Computed properties of V2CAsP (P2/m)

V2CAsP was derived from V2CAs2 (R-3m; itself a constructed crystal) by replacing 50% of the As by P in an ordered pattern.

How was it computed?
The geometry is from rVV10 (our DFT code, 420 eV cutoff) under symmetry constraints. Values from the hybrid HSE06+D3(BJ) (our DFT code) and r2SCAN+D3(BJ) (our DFT code) follow a separate relaxation.

Computing times, on virtual CPUs of a shared AMD EPYC server
Method | k-points | One run
rVV10 (our DFT code) | 11×6×4 | 54 s on 1 CPU
r2SCAN+D3(BJ) (our DFT code) | 11×6×4 | 41 s on 1 CPU
N12-SX (VASP) | 10×6×4 | not given
HSE06+D3(BJ) (our DFT code) | 10×6×4 | 76 s on 4 CPUs
PBEsol+DMFT (w2dynamics) | 12×8×4 | not given
One run is the wall time to compute the 10-atom cell from scratch, at fixed geometry with those k-points, plus any analysis of its bands, orbitals and charges, which differs between methods. N12-SX (VASP) takes its exact exchange from every second k-point along each axis. DMFT's k-points and times are for primitive cells, which can have fewer atoms, and one run covers its bands and all the iterations of its loop.

The cell's proportions changed by 26% as it relaxed. The formation energy's elemental references include diamond-cubic C and orthorhombic P. HSE06+D3(BJ) (our DFT code): In tests on layered crystals, this functional made a layer's own lattice about 1% too small, and put the layers about 3% too close. HSE06+D3(BJ) tends to make a metal's bands too wide and its moments too large, so a GGA is often nearer to measurement. The density of states is a broadened average over interpolated bands, and can be 20% or more from the value at the Fermi level itself. The geometry comes from the rVV10 functional, which tends to make lattice constants too large, by up to about 3%.

Where are the atoms?
The crystal is monoclinic, P2/m (No. 10), with a = 5.282 Å, b = 3.104 Å, c = 8.099 Å, β = 100.4°. Its sites are C 1a (0, 0, 0), 1e (1/2, 1/2, 0); V 2n (0.131, 1/2, 0.863), 2m (0.378, 0, 0.139); P 2m (0.235, 0, 0.652); As 2n (0.266, 1/2, 0.369).

What does the calculation predict?
Method | Formation energy (eV/atom) | Volume per atom (Å³) | Density of states within 0.4 eV of E_F (states/eV per atom)
rVV10 | −0.318 | 13.06 | 0.51
HSE06+D3(BJ) | −0.540 | 11.46 | 0.30
r2SCAN+D3(BJ) | −0.473 | 12.12 | 0.42

It has no band gap in rVV10, and the states at the Fermi level are mainly V d. It has none in N12-SX or HSE06+D3(BJ) either. Dynamical mean-field theory (PBEsol+DMFT in w2dynamics; U = 4.9 eV and J = 0.64 eV on V d; a static U of 2 eV on As p and 2 eV on P p) describes the paramagnet at 600 K. Such results depend on U and J, and some true Mott insulators stay metals. The paramagnet is a Fermi liquid. It has a mass enhancement of 1.1 and no large unscreened d moment.

What is known of its stability?
At 0 K, rVV10 finds it unstable against strain, though rVV10 in the program VASP finds no imaginary vibration at the zone centre.